Relaxed point defects in Mn3Ge5 (P-4n2)

Each is one defect in a periodic cell, named by the atoms that it adds and removes. Nearby atoms may have rearranged, and its site needn't be the most stable one. Unless it was free, the lattice is the bulk crystal's, which may come from another functional.

Co in place of one Mn atom (CoGe40Mn23, net moment 1.8 μB), relaxed in r2SCAN:
64
Lattice="0 0 -14.1837 5.8266 5.8266 14.1837 5.8266 -5.8266 14.1837" pbc="T T T"
Mn 0 0 -9.52
Mn 2.913 2.913 -7.09
Ge 1.548 -0.942 -6.387
Ge 1.965 1.763 -4.952
Mn 0 0 -4.664
Mn 2.901 -0.002 -3.518
Mn 2.913 2.913 -2.373
Mn 2.913 -2.913 -2.331
Ge 4.677 -0.942 -2.126
Ge 1.095 0.937 -2.126
Ge 1.93 -1.333 -0.651
Ge 3.856 1.327 -0.712
Co 0 0 0
Ge 4.5 -1.97 0.712
Ge 4.494 3.896 0.651
Mn 2.926 -0.007 1.223
Ge 4.89 -4.732 2.126
Ge 4.885 1.149 2.126
Mn 2.913 2.913 2.331
Mn 2.913 -2.913 2.373
Mn 5.829 -2.926 3.518
Ge 3.933 -1.022 3.538
Mn 5.825 2.926 3.518
Ge 1.913 1.041 3.56
Mn 5.827 0 4.689
Ge 4.064 -3.862 4.952
Ge 7.555 -1.958 4.984
Ge 4.098 1.958 4.984
Ge 7.59 3.862 4.952
Mn 2.914 0 5.869
Ge 6.769 -4.279 6.387
Ge 4.88 -1.561 6.386
Ge 6.773 1.561 6.386
Ge 4.884 4.279 6.387
Mn 2.913 -2.913 7.09
Ge 7.387 -0.946 7.798
Ge 4.266 0.946 7.798
Mn 5.826 -2.913 8.315
Mn 5.827 2.913 8.315
Ge 3.868 -1.728 9.199
Ge 7.785 1.728 9.199
Mn 5.827 0 9.495
Ge 4.786 -3.913 10.624
Ge 6.848 -1.894 10.646
Ge 4.805 1.894 10.646
Ge 6.867 3.913 10.624
Mn 8.753 0.002 10.666
Ge 10.558 -0.937 12.057
Ge 6.976 0.942 12.058
Mn 5.834 -2.901 12.961
Mn 5.82 2.901 12.961
Ge 7.797 -1.327 13.472
Ge 9.723 1.333 13.533
Mn 5.827 0 14.184
Ge 7.159 -3.896 14.835
Ge 7.154 1.97 14.896
Mn 8.727 0.007 15.407
Ge 6.768 -1.149 16.309
Ge 6.763 4.732 16.31
Ge 9.74 -1.041 17.744
Ge 7.72 1.022 17.722
Mn 8.739 0 20.052
Ge 10.106 0.942 21.981
Ge 9.688 -1.763 23.416

Co in place of one Ge atom (CoGe39Mn24, net moment 2.2 μB), relaxed in r2SCAN:
64
Lattice="0 0 -14.1837 5.8266 5.8266 14.1837 5.8266 -5.8266 14.1837" pbc="T T T"
Ge 1.39 -0.917 -6.627
Ge 1.899 1.674 -5.179
Ge 3.795 -1.812 -4.935
Mn 2.93 0.054 -3.612
Mn 2.912 -2.9 -2.496
Mn 2.933 2.924 -2.435
Ge 4.654 -0.928 -2.132
Ge 1.244 0.972 -2.08
Ge 1.961 -1.433 -0.716
Ge 3.888 1.469 -0.657
Ge 4.518 -1.963 0.696
Ge 4.668 3.85 0.799
Mn 2.918 -0.001 1.101
Ge 4.851 -4.777 2.202
Ge 4.852 1.044 2.177
Mn 2.929 2.87 2.253
Mn 5.83 2.912 3.426
Mn 5.824 -2.937 3.508
Ge 3.954 -1.122 3.541
Ge 1.898 1.237 3.804
Mn 5.844 5.692 4.498
Mn 5.815 0.001 4.634
Ge 7.671 3.731 4.852
Ge 4.192 1.946 5.005
Ge 4.314 -3.904 5.181
Ge 7.199 -2.078 5.387
Mn 2.903 -0.01 5.759
Ge 4.893 4.245 6.258
Ge 6.81 1.445 6.427
Co 6.592 -4.504 6.548
Ge 4.859 -1.303 6.589
Mn 2.9 -2.838 7.049
Ge 4.196 0.985 7.844
Ge 7.685 -0.823 8.001
Mn 5.814 2.897 8.21
Mn 5.856 -2.781 8.288
Ge 7.8 1.933 9.277
Mn 5.818 -5.797 9.352
Mn 5.84 0 9.403
Mn 8.741 0.023 10.524
Ge 6.823 -1.895 10.638
Ge 4.864 -3.955 10.662
Ge 4.863 1.858 10.674
Ge 6.804 4.06 10.699
Ge 7.07 0.946 12.106
Ge 10.343 -0.937 12.16
Mn 5.815 -2.915 12.9
Mn 5.836 2.931 12.889
Ge 9.668 1.473 13.52
Ge 7.785 -1.485 13.566
Mn 5.816 -5.812 14.119
Mn 5.834 -0.014 14.133
Ge 7.045 -3.873 14.934
Ge 7.045 1.971 14.934
Mn 8.733 -0.004 15.329
Ge 6.801 -1.127 16.344
Ge 6.81 4.817 16.391
Mn 8.723 2.896 16.494
Ge 9.601 -1.101 17.784
Ge 7.81 0.986 17.774
Mn 8.747 -0.053 19.981
Mn 8.782 -2.865 21.278
Ge 10.091 1.01 21.898
Ge 9.781 -1.816 23.501
